Relaxed structures from a DFT study of the reaction Si-Si + HF → Si-F + H-Si of one molecule with one Si-Si bond in amorphous SiOₓ with x = 1.75 (modelled as Si40O70)

They can include metastable forms, forms that only their symmetry keeps from distorting, and reference structures, such as a clean host or a free molecule. Many lattices were held, and may come from another functional. Learned potentials proposed many of the starting structures, and made any amorphous part.

A cell of the film with the gas or its products, at a minimum along the reaction's path (1 F, 1 H, 70 O and 40 Si atoms), relaxed in r2SCAN+rVV10:
112
Lattice="11.7661 0.1182 -0.249 0.117 11.8672 0.2287 -0.248 0.2287 11.9931" pbc="T T T"
O 10.853 8.37 0.193
O 5.72 11.014 0.335
O 3.323 0.526 0.586
Si 9.431 7.829 0.762
O 8.196 1.402 0.989
O 0.243 5.4 1.042
O 4.869 8.186 1.031
O 4.648 4.308 1.117
Si 4.825 11.812 1.434
O 8.708 8.993 1.615
O 9.74 6.504 1.66
O 5.697 1.077 1.824
Si 11.158 5.816 2.13
Si 7.272 0.849 2.218
Si 5.494 4.774 2.39
O 5.991 6.309 2.362
O 6.809 3.858 2.516
Si 5.332 7.79 2.54
O 4.418 10.827 2.646
O 7.665 11.141 2.706
O 10.998 4.362 2.851
Si 7.928 9.559 2.914
O 6.528 8.76 3.088
O 2.036 7.219 3.48
O 11.469 8.812 3.486
O 7.577 1.657 3.59
O 4.553 4.59 3.695
Si 0.438 7.208 3.823
Si 7.45 3.251 3.871
O 10.369 1.933 3.967
Si 3.465 7.796 4.025
Si 10.392 3.562 4.126
O 8.834 3.979 4.188
O 8.912 9.329 4.189
Si 3.983 10.716 4.187
O 3.137 9.357 4.359
Si 10.477 9.591 4.534
O 10.726 11.188 4.47
O 3.04 11.94 4.655
Si 10.836 0.74 4.958
O 5.292 10.589 5.141
O 6.536 3.62 5.153
Si 4.99 4.116 5.194
O 0.626 0.972 5.411
O 0.212 6.778 5.397
O 3.914 7.046 5.394
O 4.14 2.772 5.486
Si 2.115 0.496 5.784
O 10.834 9.058 6.036
Si 11.179 4.13 6.224
O 10.063 0.705 6.431
O 0.965 4.457 6.5
Si 4.379 5.958 6.508
Si 0.23 7.836 6.638
O 1.703 8.509 6.582
O 6.596 8.912 6.748
Si 5.51 10.115 6.677
Si 3.298 2.212 6.771
O 10.136 5.237 6.782
O 2.044 11.088 6.985
O 7.978 6.607 7.152
O 11.118 2.881 7.275
O 4.116 9.536 7.306
O 3.146 5.46 7.447
Si 2.504 9.617 7.438
Si 2.203 4.13 7.493
O 5.419 6.669 7.518
H 9.183 11.306 7.489
O 6.006 11.435 7.454
Si 6.762 7.559 7.638
Si 10.191 1.666 7.804
O 4.315 1.606 7.893
Si 8.999 5.577 7.877
O 6.906 1.921 8.019
O -0.01 7.209 8.093
Si 5.704 0.846 8.195
F 8.756 11.101 8.31
O 8.26 4.215 8.389
Si 8.216 2.606 8.701
O 1.985 9.396 8.939
O 11.001 0.924 9.005
O 1.635 3.905 8.984
O 9.698 6.348 9.128
O 7.046 7.976 9.16
Si 11.124 7.115 9.332
O 5.625 0.301 9.708
O 2.336 1.7 10.26
O 8.126 2.378 10.329
O 10.961 10.429 10.288
Si 2.187 3.292 10.361
O 0.309 5.999 10.439
Si 2.439 9.437 10.478
O 3.771 8.563 10.586
O 3.626 3.989 10.689
Si 7.011 8.478 10.691
O 7.242 10.088 10.736
Si 11.075 11.998 10.655
Si 11.361 8.943 10.784
O 2.792 10.962 10.856
Si 6.586 11.51 11.153
Si 2.14 0.461 11.279
O 9.693 0.552 11.332
O 4.889 6.312 11.28
Si 8.187 1.156 11.433
O 1.208 8.858 11.363
O 0.542 0.313 11.54
O 1.118 3.742 11.509
O 8.208 7.724 11.505
Si 4.941 7.93 11.497
Si 3.839 5.19 11.755
Si 0.921 5.345 11.775
O 2.416 5.929 12.035

A cell of the film with the gas or its products, at a minimum along the reaction's path (1 F, 1 H, 70 O and 40 Si atoms), relaxed in r2SCAN+rVV10:
112
Lattice="11.7661 0.1182 -0.249 0.117 11.8672 0.2287 -0.248 0.2287 11.9931" pbc="T T T"
O 10.864 8.359 0.16
O 5.738 10.961 0.319
O 3.336 0.484 0.566
Si 9.446 7.828 0.744
O 8.216 1.41 0.966
O 0.255 5.405 1.014
O 4.876 8.192 1.014
O 4.629 4.323 1.116
Si 4.841 11.781 1.413
O 9.753 6.502 1.637
O 8.721 8.998 1.584
O 5.717 1.06 1.769
Si 11.178 5.818 2.107
Si 7.289 0.85 2.189
O 5.991 6.312 2.349
Si 5.491 4.777 2.382
O 6.808 3.863 2.49
Si 5.343 7.797 2.527
O 4.453 10.807 2.636
O 7.686 11.143 2.676
O 11.032 4.369 2.835
Si 7.949 9.562 2.893
O 6.547 8.763 3.063
O 2.057 7.235 3.456
O 11.484 8.811 3.46
O 7.572 1.661 3.562
O 4.564 4.588 3.695
Si 7.465 3.257 3.838
Si 0.457 7.212 3.794
O 10.385 1.927 3.892
Si 3.483 7.802 4.015
Si 10.41 3.548 4.091
O 8.854 3.981 4.131
O 8.933 9.326 4.161
Si 4.009 10.723 4.177
O 3.171 9.362 4.366
O 10.757 11.186 4.428
Si 10.497 9.595 4.514
O 3.059 11.953 4.608
Si 10.842 0.746 4.913
O 6.571 3.64 5.13
O 5.313 10.623 5.142
Si 5.018 4.114 5.191
O 0.639 0.989 5.35
O 0.236 6.766 5.363
O 3.935 7.039 5.375
O 4.19 2.76 5.491
Si 2.117 0.502 5.732
O 10.857 9.044 6.007
Si 11.173 4.107 6.21
O 10.079 0.75 6.362
O 0.959 4.441 6.486
Si 4.385 5.952 6.497
Si 0.248 7.822 6.606
O 1.725 8.491 6.554
Si 3.303 2.199 6.745
O 10.131 5.239 6.733
O 6.597 8.903 6.728
Si 5.525 10.121 6.67
O 2.045 11.08 6.918
O 7.964 6.589 7.127
O 11.1 2.896 7.297
O 4.126 9.544 7.286
O 3.143 5.452 7.418
Si 2.51 9.62 7.395
Si 2.203 4.118 7.469
O 5.406 6.672 7.523
O 6.04 11.409 7.489
Si 6.759 7.548 7.613
Si 10.177 1.635 7.752
Si 9.002 5.562 7.84
O 4.287 1.553 7.875
O 6.865 1.954 8.006
O 0.01 7.193 8.062
Si 5.7 0.847 8.19
O 8.273 4.203 8.362
Si 8.217 2.589 8.663
F 8.598 11.364 8.846
O 1.99 9.41 8.899
O 10.996 0.911 8.966
O 1.659 3.897 8.969
O 9.699 6.349 9.085
O 7.063 7.985 9.134
Si 11.131 7.101 9.294
H 8.235 10.69 9.423
O 5.621 0.324 9.716
O 2.357 1.696 10.255
O 8.135 2.365 10.298
Si 2.207 3.287 10.348
O 10.936 10.411 10.256
O 0.303 5.982 10.409
Si 2.445 9.436 10.436
O 3.771 8.55 10.555
O 7.262 10.102 10.643
Si 11.074 11.987 10.609
O 3.646 3.988 10.676
Si 7.007 8.464 10.669
Si 11.367 8.931 10.748
O 2.818 10.954 10.82
Si 6.587 11.528 11.15
Si 2.151 0.443 11.252
O 9.708 0.54 11.314
O 4.906 6.314 11.274
O 1.213 8.862 11.321
Si 8.21 1.162 11.412
O 0.552 0.281 11.49
O 1.137 3.741 11.493
O 8.211 7.738 11.486
Si 4.933 7.932 11.483
Si 3.845 5.194 11.739
Si 0.928 5.344 11.746
O 2.421 5.943 11.985

A cell of the film after the reaction (1 F, 1 H, 70 O and 40 Si atoms), relaxed in r2SCAN+rVV10:
112
Lattice="11.7661 0.1182 -0.249 0.117 11.8672 0.2287 -0.248 0.2287 11.9931" pbc="T T T"
O 10.874 8.196 0.165
O 5.701 10.961 0.267
O 3.288 0.436 0.716
Si 9.461 7.738 0.817
O 0.174 5.319 0.988
O 8.263 1.246 1.104
O 4.833 8.147 1.056
O 4.403 4.339 1.199
Si 4.844 11.707 1.425
O 8.822 8.979 1.633
O 5.714 0.97 1.815
O 9.771 6.438 1.757
Si 11.205 5.717 2.144
Si 7.265 0.739 2.289
Si 5.357 4.71 2.426
O 5.941 6.214 2.36
O 6.618 3.713 2.47
Si 5.363 7.726 2.54
O 4.573 10.629 2.596
O 7.648 11.039 2.791
O 11.126 4.27 2.894
Si 7.998 9.471 2.938
O 6.635 8.607 3.057
O 2.13 7.194 3.438
O 11.517 8.648 3.358
O 7.497 1.592 3.647
Si 7.396 3.206 3.794
O 4.507 4.564 3.798
Si 0.539 7.096 3.79
O 10.387 1.832 3.947
O 8.824 3.904 3.861
Si 3.529 7.785 4.033
Si 10.356 3.464 4.076
O 10.908 11.08 4.051
O 9.007 9.258 4.195
Si 4.219 10.61 4.159
O 3.229 9.353 4.393
Si 10.6 9.524 4.386
Si 11.176 0.574 4.588
O 3.488 11.964 4.613
O 0.954 0.907 4.688
O 6.635 3.724 5.13
O 5.533 10.415 5.087
Si 5.068 4.14 5.278
O 0.368 6.735 5.392
O 3.94 7.033 5.404
Si 2.277 0.491 5.518
O 4.329 2.754 5.643
O 11.026 9.093 5.9
O 10.91 0.249 6.16
Si 10.894 3.937 6.28
Si 4.32 5.957 6.553
Si 0.343 7.833 6.598
Si 3.279 2.174 6.745
O 0.677 4.276 6.656
O 1.833 8.466 6.662
Si 5.606 10.216 6.696
O 1.998 11.09 6.68
O 9.842 4.991 6.917
O 6.612 8.989 6.979
O 7.823 6.626 7.128
O 10.696 2.576 7.153
O 2.982 5.4 7.314
O 4.154 9.762 7.289
O 6.085 11.627 7.329
Si 2.069 4.046 7.449
Si 2.538 9.736 7.366
Si 10.461 1.025 7.492
O 5.253 6.743 7.624
F 8.948 0.552 7.675
Si 6.651 7.563 7.74
O 4.167 1.512 7.958
Si 8.782 5.617 7.961
O -0.043 7.214 8.031
Si 5.652 0.908 8.21
O 6.72 2.137 8.222
O 7.84 4.509 8.706
H 9.212 2.516 8.845
O 11.206 0.696 8.887
O 2.033 9.662 8.891
O 1.65 3.773 8.978
Si 7.849 2.929 9.1
O 9.604 6.464 9.071
Si 11.066 7.138 9.262
O 7.015 7.834 9.278
O 5.773 12.038 9.868
O 2.356 1.649 10.383
Si 2.186 3.238 10.388
O 0.183 5.953 10.368
Si 2.428 9.47 10.438
O 10.759 10.427 10.46
O 3.724 8.535 10.565
Si 11.045 12.011 10.631
O 7.638 2.575 10.686
O 3.601 3.975 10.718
Si 6.994 8.413 10.781
Si 11.294 8.925 10.761
O 7.29 10.021 10.761
O 2.792 10.927 10.999
O 9.634 0.846 11.071
Si 6.605 11.451 11.127
O 1.15 8.868 11.231
O 4.833 6.29 11.327
Si 2.105 0.419 11.393
Si 8.094 1.21 11.49
O 1.072 3.718 11.476
Si 4.885 7.913 11.514
O 0.486 0.287 11.576
O 8.154 7.636 11.625
Si 0.832 5.319 11.698
Si 3.74 5.2 11.772
O 2.309 5.959 11.917

A cell of the film with the gas or its products, at a minimum along the reaction's path (1 F, 1 H, 70 O and 40 Si atoms), relaxed in r2SCAN+rVV10:
112
Lattice="11.6519 -0.2501 0.1872 -0.25 11.7529 0.1363 0.1864 0.1357 11.909" pbc="T T T"
O 5.427 3.002 0.198
O 11.502 2.764 0.573
Si 6.364 8.48 0.716
O 2.097 7.018 1.043
O 7.813 3.71 1.137
Si 11.171 4.201 1.271
O 7.883 8.299 1.259
Si 2.768 1.537 1.612
O 1.282 0.92 1.936
Si 9.004 4.459 1.97
O 5.381 8.243 1.994
O 2.885 3.033 2.243
O 8.719 6.007 2.344
O 0.355 4.718 2.432
O 4.151 10.438 2.428
Si 8.646 7.604 2.499
Si 2.145 7.822 2.472
O 1.037 9.015 2.497
O 10.109 8.281 2.55
Si 4.236 0.191 2.853
Si 4.185 8.877 2.89
O 5.676 0.923 3.1
Si 0.24 0.646 3.164
O 10.726 1.518 3.365
O 9.14 3.691 3.39
Si 11.254 9.06 3.373
O 11.01 10.662 3.362
O 1.735 6.712 3.588
Si 2.962 3.727 3.709
Si 1.196 5.177 3.733
O 4.363 4.541 3.804
O 8.182 1.336 3.869
O 7.842 7.895 3.878
Si 9.48 2.284 4.07
O 3.521 0.011 4.321
Si 6.628 1.461 4.288
O 6.634 5.576 4.499
O 4.472 8.765 4.49
O 1.019 0.771 4.59
O 6.293 2.983 4.718
O 2.987 2.539 4.827
Si 5.58 4.413 4.864
O 11.274 8.44 4.864
Si 7.102 7.034 5.041
O 0.224 5.15 5.051
Si 2.536 0.997 5.151
O 6.443 0.545 5.605
O 9.79 2.656 5.614
Si 5.239 8.187 5.809
O 8.175 6.758 6.23
O 2.428 5.472 6.269
O 4.961 4.63 6.362
Si 0.83 5.639 6.483
Si 11.119 8.207 6.454
O 4.302 7.168 6.655
O 0.375 7.171 6.765
O 5.534 9.372 6.881
O -0.038 9.865 6.932
O 8.757 0.803 7.035
Si 3.863 5.656 6.983
Si 7.17 0.446 7.053
Si 9.634 2.157 7.136
Si 8.946 7.84 7.192
O 8.14 9.273 7.181
Si 2.577 0.945 7.452
O 2.119 2.508 7.671
O 0.433 4.632 7.694
Si 6.781 9.987 7.719
O 11.119 1.946 7.754
O 6.418 1.5 8.052
O 8.825 3.15 8.122
O 3.973 0.577 8.19
Si 0.693 3.093 8.158
Si 0.054 10.647 8.336
O 1.19 11.766 8.256
O 3.657 5.403 8.557
O 10.293 11.052 9.032
Si 5.192 1.203 9.062
O 9.298 5.421 9.164
Si 8.858 6.971 9.302
O 6.613 9.767 9.337
Si 8.858 3.921 9.54
O 0.44 9.561 9.472
O 4.627 2.531 9.755
O 0.737 2.951 9.77
O 7.359 7.031 9.917
Si 3.543 5.837 10.105
O 5.763 0.19 10.202
O 9.966 7.794 10.16
O 7.464 3.824 10.362
O 2.137 6.606 10.391
O 4.752 6.865 10.413
O 9.947 3.297 10.548
Si 6.681 10.842 10.566
Si 9.778 11.327 10.563
O 8.169 11.52 10.57
Si 11.06 8.784 10.793
Si 11.204 2.411 11.016
O 3.583 4.514 11.049
O 10.759 0.866 11.052
Si 6.229 6.957 11.083
Si 4.238 3.04 11.236
O 10.265 10.043 11.443
H 10.271 5.898 11.646
O 0.347 8.26 11.645
F 9.309 5.904 11.715
Si 1.273 6.945 11.712
O 3.238 1.957 11.935
Si 6.91 4.088 11.878
O 0.172 5.746 11.905
O 6.428 5.62 11.979
O 6.411 10.106 11.974

A cell of the film with the gas or its products, at a minimum along the reaction's path (1 F, 1 H, 70 O and 40 Si atoms), relaxed in r2SCAN+rVV10:
112
Lattice="11.6519 -0.2501 0.1872 -0.25 11.7529 0.1363 0.1864 0.1357 11.909" pbc="T T T"
O 5.159 2.966 0.134
F 9.084 4.706 0.227
O 1.027 5.384 0.239
O 11.152 3 0.506
Si 6.341 8.51 0.706
O 2.42 7.524 0.818
Si -0.081 4.61 1.101
O 7.864 8.45 1.287
O 7.256 3.665 1.375
H 10.587 5.403 1.528
Si 2.705 1.545 1.562
Si 8.556 4.558 1.754
O 1.216 0.967 1.931
O 5.383 8.236 1.995
O 8.451 6.081 2.227
O 2.97 2.982 2.278
Si 2.21 7.915 2.393
O 4.227 10.467 2.433
Si 8.607 7.671 2.488
O 10.119 8.232 2.546
O 1.042 9.044 2.516
O 0.434 4.263 2.584
Si 4.197 0.219 2.81
O 9.35 3.702 2.862
Si 4.237 8.917 2.929
O 5.583 1.044 3.07
Si 0.206 0.65 3.174
O 1.685 6.597 3.198
O 10.673 1.483 3.392
Si 11.248 9.051 3.377
O 10.996 10.653 3.37
O 8.124 1.512 3.641
Si 3.054 3.694 3.736
Si 1.273 5.097 3.697
O 4.458 4.51 3.792
Si 9.45 2.413 3.854
O 7.913 7.93 3.929
Si 6.62 1.509 4.214
O 3.467 0.024 4.272
O 6.738 5.584 4.463
O 4.589 8.835 4.513
O 0.998 0.807 4.59
O 6.343 2.991 4.802
O 3.028 2.534 4.89
Si 5.669 4.439 4.855
O 11.261 8.443 4.875
O 0.315 5.232 5.023
Si 7.174 7.034 5.068
Si 2.514 0.994 5.164
O 9.58 2.938 5.399
O 6.537 0.494 5.473
Si 5.347 8.243 5.825
O 2.546 5.573 6.134
O 5.07 4.737 6.338
O 8.217 6.72 6.277
Si 0.96 5.715 6.437
Si 11.156 8.202 6.469
O 0.52 7.244 6.741
O 4.37 7.276 6.68
O 8.754 0.997 6.894
Si 9.508 2.427 6.949
Si 3.946 5.746 6.914
O 5.7 9.42 6.88
Si 7.218 0.479 6.953
O 11.542 9.636 7.15
Si 9.032 7.739 7.271
O 8.286 9.209 7.292
Si 2.509 0.866 7.488
O 11.004 2.231 7.552
O 1.997 2.407 7.742
O 0.609 4.734 7.674
Si 6.949 10.023 7.726
O 6.356 1.474 7.933
O 8.639 3.367 7.967
Si 0.619 3.169 8.123
O 3.946 0.501 8.161
O 1.202 11.63 8.349
Si 0.007 10.566 8.42
O 3.684 5.425 8.454
Si 5.167 1.177 8.995
O 10.316 11.065 9.17
O 6.737 9.853 9.339
Si 8.859 6.853 9.409
Si 8.68 3.812 9.541
O 9.308 5.3 9.494
O 0.289 9.361 9.475
O 4.497 2.474 9.668
O 0.519 3.051 9.736
O 7.309 6.954 9.868
Si 3.549 5.905 9.974
O 5.842 0.258 10.162
O 2.216 6.801 10.211
O 9.635 2.803 10.339
O 4.758 6.912 10.327
O 7.296 3.748 10.403
O 9.764 7.718 10.428
Si 6.735 10.893 10.595
Si 9.855 11.295 10.732
O 8.241 11.505 10.761
O 3.504 4.555 10.873
Si 10.996 8.635 10.899
Si 11.035 2.397 11.008
Si 4.028 3.042 11.105
Si 6.199 6.963 11.053
O 10.897 0.799 11.242
O 10.351 9.976 11.561
Si 1.556 7.018 11.67
O 0.266 7.985 11.67
O 2.992 2.033 11.866
Si 6.639 4.037 11.883
O 6.299 5.611 11.939
O 6.32 10.116 11.946

A cell of the film after the reaction (1 F, 1 H, 70 O and 40 Si atoms), relaxed in r2SCAN+rVV10:
112
Lattice="11.6519 -0.2501 0.1872 -0.25 11.7529 0.1363 0.1864 0.1357 11.909" pbc="T T T"
O 5.252 3.039 0.184
O 11.302 2.803 0.536
F 9.678 4.76 0.591
Si 6.324 8.534 0.724
H 1.93 3.966 0.809
Si 0.54 4.329 0.827
O 2.275 7.156 0.998
O 7.519 3.695 1.252
O 7.824 8.457 1.344
Si 2.783 1.511 1.578
O 1.271 0.973 1.929
Si 8.737 4.572 1.859
O 5.332 8.23 1.977
O 8.481 6.09 2.277
O 3.063 2.904 2.366
O 0.19 4.797 2.354
Si 8.595 7.678 2.525
Si 2.165 7.866 2.469
O 10.095 8.268 2.511
O 1.032 9.037 2.49
O 4.155 10.44 2.47
Si 4.263 0.215 2.817
Si 4.193 8.887 2.932
O 5.716 0.937 2.995
O 9.356 3.754 3.076
Si 0.247 0.647 3.163
Si 11.233 9.069 3.335
O 10.992 10.676 3.313
O 10.763 1.541 3.435
O 1.697 6.708 3.507
Si 1.125 5.185 3.629
O 8.182 1.504 3.705
Si 2.934 3.748 3.739
Si 9.502 2.406 3.947
O 4.316 4.607 3.854
O 7.916 7.904 3.983
Si 6.647 1.488 4.193
O 3.593 0.184 4.317
O 6.68 5.559 4.5
O 4.565 8.808 4.511
O 1.048 0.708 4.577
O 6.229 2.974 4.684
O 11.21 8.451 4.825
O 2.846 2.651 4.947
Si 5.578 4.429 4.854
O 0.208 5.164 4.989
Si 7.146 7.003 5.104
Si 2.526 1.057 5.175
O 6.537 0.509 5.478
O 9.62 2.865 5.505
Si 5.292 8.19 5.827
O 2.459 5.467 6.142
O 8.171 6.69 6.333
O 5.004 4.666 6.363
Si 0.87 5.669 6.391
Si 11.118 8.2 6.415
O 4.282 7.206 6.619
O 0.463 7.216 6.668
Si 3.863 5.682 6.91
O 5.625 9.354 6.907
Si 7.185 0.435 6.967
O 8.735 0.918 6.954
Si 9.523 2.326 7.031
O 11.529 9.645 7.06
Si 9.017 7.728 7.287
O 8.22 9.169 7.342
Si 2.493 0.931 7.488
O 11.016 2.112 7.627
O 0.474 4.714 7.638
Si 6.87 9.976 7.744
O 2.013 2.477 7.766
O 6.331 1.437 7.944
O 8.675 3.283 8.041
Si 0.598 3.17 8.132
O 3.889 0.544 8.225
Si -0.042 10.617 8.31
O 1.12 11.715 8.263
O 3.608 5.433 8.467
Si 5.146 1.195 9.02
O 10.227 11.057 9.039
Si 8.988 6.839 9.444
O 0.288 9.451 9.381
O 6.631 9.834 9.358
O 9.375 5.273 9.494
Si 8.721 3.808 9.579
O 4.574 2.536 9.695
O 0.502 3.084 9.742
Si 3.601 5.931 9.991
O 7.471 7.016 9.98
O 5.775 0.257 10.194
O 4.892 6.862 10.245
O 2.329 6.886 10.294
O 7.309 3.839 10.384
O 10.012 7.578 10.445
O 9.617 2.844 10.492
Si 6.676 10.899 10.593
Si 9.779 11.293 10.601
O 8.175 11.544 10.66
Si 11.066 8.717 10.845
O 3.557 4.588 10.911
Si 11.051 2.348 11.012
O 10.887 0.746 11.11
Si 4.125 3.082 11.146
Si 6.275 6.99 11.07
O 10.226 9.97 11.436
Si 1.462 7.078 11.645
O 0.494 8.363 11.67
O 0.569 5.747 11.766
O 3.121 2.029 11.893
Si 6.736 4.102 11.892
O 6.377 5.668 12.007
O 6.326 10.15 11.978

A cell of the film with the gas or its products, at a minimum along the reaction's path (1 F, 1 H, 70 O and 40 Si atoms), relaxed in r2SCAN+rVV10:
112
Lattice="11.7108 -0.0934 -0.024 -0.0935 11.9076 -0.0671 -0.0239 -0.0672 11.7924" pbc="T T T"
Si 10.557 4.693 -0.02
O 1.131 8.43 0.014
O 11.207 6.182 0.147
O 2.118 5.934 0.246
Si 7.88 6.017 0.171
O 0.154 1.296 0.42
O 4.123 4.226 0.426
O 8.989 4.848 0.354
Si 8.355 0.297 0.546
Si 5.726 4.012 0.515
O 6.451 5.441 0.642
O 10.599 10.047 0.729
Si 6.27 9.945 0.879
O 6.855 11.467 0.875
O 11.293 3.699 0.988
O 8.27 7.304 1.042
F 4.493 1.032 1.529
Si 0.301 2.45 1.534
H 5.267 1.573 1.594
O 4.802 9.872 1.57
O 1.888 2.676 1.742
O 8.933 0.985 1.902
O 5.955 3.202 1.928
Si 7.737 8.496 1.999
Si 10.488 9.853 2.342
O 2.659 8.623 2.617
O 9.041 9.199 2.661
O -0.018 8.99 2.827
Si 3.837 9.732 2.847
O 11.222 1.892 2.858
Si 2.805 3.056 3.033
Si 9.984 0.877 3.147
O 3.1 11.141 3.143
O 10.514 11.279 3.121
O 6.853 7.851 3.192
Si 5.068 3.601 3.279
O 2.101 4.433 3.524
Si 1.312 8.409 3.528
O 5.17 5.205 3.558
O 1.067 6.839 3.876
O 2.635 1.78 4.036
O 4.787 9.299 4.101
Si 3.291 0.351 4.376
O 9.195 1.275 4.515
Si 5.925 8.186 4.479
O 5.715 2.89 4.59
Si 1.878 5.619 4.575
O 4.865 0.476 4.748
Si 4.891 6.142 4.876
O 1.572 9.233 4.878
O 3.282 6.25 5.092
Si 5.834 1.544 5.509
O 6.922 8.786 5.624
O 2.336 11.718 5.563
Si 8.127 0.946 5.715
O 1.114 4.877 5.795
O 8.082 11.223 5.78
Si 1.973 10.232 6.055
O 5.488 5.386 6.168
Si 7.198 10.098 6.532
O 3.278 9.61 6.802
O 5.746 10.751 6.829
O 5.208 1.762 7.021
O 8.569 1.681 7.126
O 0.714 10.351 7.052
Si 0.915 4.528 7.361
O 7.165 3.881 7.464
O 0.848 7.756 7.503
O 11.082 4.008 7.571
Si 6.251 5.202 7.553
Si 4.442 10.3 7.671
O 1.745 3.246 7.947
O 7.162 6.509 7.855
O 7.929 9.757 7.922
Si 0.322 9.185 8.09
Si 8.207 2.862 8.224
O 10.447 9.077 8.241
O 3.874 11.674 8.308
Si 1.476 6.519 8.354
Si 4.732 1.192 8.472
O 3.103 6.662 8.465
O 9.585 5.814 8.649
Si 10.012 4.242 8.756
O 5.182 5.035 8.759
O 4.948 9.239 8.757
Si 8.969 8.975 8.88
Si 8.32 6.78 8.967
O 3.713 2.198 9.198
Si 2.154 2.566 9.366
O 1.121 9.474 9.449
O 5.999 1.004 9.473
Si 4.124 5.974 9.549
O 1.272 1.27 9.791
O 0.866 6.623 9.851
Si 7.062 2.055 10.128
O 10.655 4.04 10.252
O 4.883 7.178 10.335
Si 4.777 8.788 10.289
O 10.868 11.453 10.332
O 7.735 6.341 10.411
O 9.001 9.621 10.371
O 2.036 3.651 10.575
O 3.357 9.294 10.851
Si 1.774 9.56 10.914
Si 0.618 0.349 10.957
O 6.242 3.157 11.016
O 5.999 9.403 11.137
O 8.042 1.347 11.202
Si 3.009 4.803 11.199
Si 9.774 10.708 11.3
O 1.52 11.077 11.423
Si 0.888 6.796 11.456

A cell of the film with the gas or its products, at a minimum along the reaction's path (1 F, 1 H, 70 O and 40 Si atoms), relaxed in r2SCAN+rVV10:
112
Lattice="11.7108 -0.0934 -0.024 -0.0935 11.9076 -0.0671 -0.0239 -0.0672 11.7924" pbc="T T T"
Si 10.539 4.697 0.006
O 1.129 8.417 0.02
Si 7.863 6.005 0.177
O 11.2 6.181 0.168
O 2.114 5.92 0.251
O 0.151 1.289 0.431
O 4.116 4.196 0.439
O 8.98 4.85 0.416
Si 8.325 0.296 0.548
Si 5.724 3.991 0.534
F 4.624 1.088 0.647
O 6.419 5.451 0.61
O 10.573 10.04 0.742
H 5.416 0.583 0.791
O 6.765 11.504 0.841
Si 6.262 9.928 0.874
O 11.294 3.695 0.993
O 8.239 7.316 1.027
Si 0.294 2.444 1.543
O 4.798 9.88 1.57
O 1.881 2.665 1.762
O 8.894 0.943 1.923
O 6.009 3.261 1.96
Si 7.731 8.494 2.006
Si 10.475 9.846 2.356
O 2.644 8.648 2.613
O 9.03 9.186 2.681
O -0.03 8.983 2.834
Si 3.828 9.746 2.848
O 11.194 1.884 2.855
Si 2.815 3.059 3.039
O 3.133 11.184 3.118
O 10.503 11.27 3.135
Si 9.964 0.866 3.157
O 6.82 7.861 3.181
Si 5.089 3.591 3.274
O 2.115 4.436 3.534
Si 1.305 8.405 3.529
O 5.134 5.199 3.581
O 1.067 6.835 3.873
O 2.639 1.788 4.054
O 4.77 9.306 4.104
Si 3.293 0.36 4.391
O 9.185 1.273 4.525
Si 5.903 8.185 4.481
O 5.704 2.899 4.615
Si 1.873 5.616 4.588
O 4.864 0.479 4.769
Si 4.87 6.139 4.891
O 1.57 9.227 4.878
O 3.263 6.261 5.123
Si 5.83 1.555 5.528
O 6.911 8.787 5.616
O 2.325 11.705 5.556
Si 8.118 0.946 5.728
O 1.099 4.869 5.8
O 8.074 11.222 5.785
Si 1.968 10.222 6.059
O 5.475 5.397 6.185
Si 7.192 10.092 6.532
O 3.276 9.606 6.804
O 5.742 10.743 6.837
O 5.205 1.76 7.042
O 8.567 1.678 7.136
O 0.709 10.338 7.055
Si 0.916 4.511 7.369
O 7.16 3.88 7.462
O 0.844 7.743 7.513
O 11.091 3.974 7.597
Si 6.244 5.2 7.564
Si 4.438 10.295 7.678
O 7.155 6.506 7.867
O 7.927 9.742 7.918
O 1.757 3.233 7.952
Si 0.321 9.174 8.097
Si 8.201 2.864 8.229
O 10.448 9.075 8.256
O 3.872 11.667 8.317
Si 1.469 6.504 8.367
Si 4.73 1.185 8.493
O 3.094 6.648 8.489
O 9.599 5.818 8.6
Si 10.005 4.243 8.759
O 5.178 5.023 8.769
O 4.939 9.227 8.76
Si 8.965 8.966 8.881
Si 8.332 6.768 8.96
O 3.709 2.186 9.22
Si 2.15 2.553 9.377
O 6.002 0.997 9.487
O 1.125 9.464 9.453
Si 4.12 5.954 9.566
O 1.259 1.259 9.797
O 0.847 6.609 9.86
Si 7.056 2.064 10.133
O 10.611 4.059 10.271
O 4.882 7.166 10.342
Si 4.767 8.773 10.29
O 7.783 6.3 10.406
O 8.981 9.615 10.374
O 10.845 11.452 10.353
O 2.021 3.642 10.581
O 3.355 9.289 10.862
Si 1.77 9.549 10.921
Si 0.606 0.341 10.967
O 6.264 3.179 11.014
O 5.995 9.384 11.137
O 8.04 1.347 11.206
Si 3.008 4.78 11.215
Si 9.75 10.695 11.31
O 1.503 11.063 11.432
Si 0.883 6.782 11.465
